Relaxed crystal structures

K2AuAs (Cmcm), relaxed in PBE:
{"group": "Cmcm", "cell": {"a": 10.094, "b": 7.586, "c": 6.437}, "sites": [["K", "8g", 0.1736, 0.6529, 0.25], ["Au", "4a", 0, 0, 0], ["As", "4c", 0, 0.2563, 0.25]]}

KBaAs (P4/nmm), relaxed in PBE:
{"group": "P4/nmm", "origin": 2, "cell": {"a": 5.763, "c": 7.943}, "sites": [["Ba", "2a", 0.75, 0.25, 0], ["As", "2c", 0.25, 0.25, 0.1971], ["K", "2c", 0.25, 0.25, 0.6007]]}
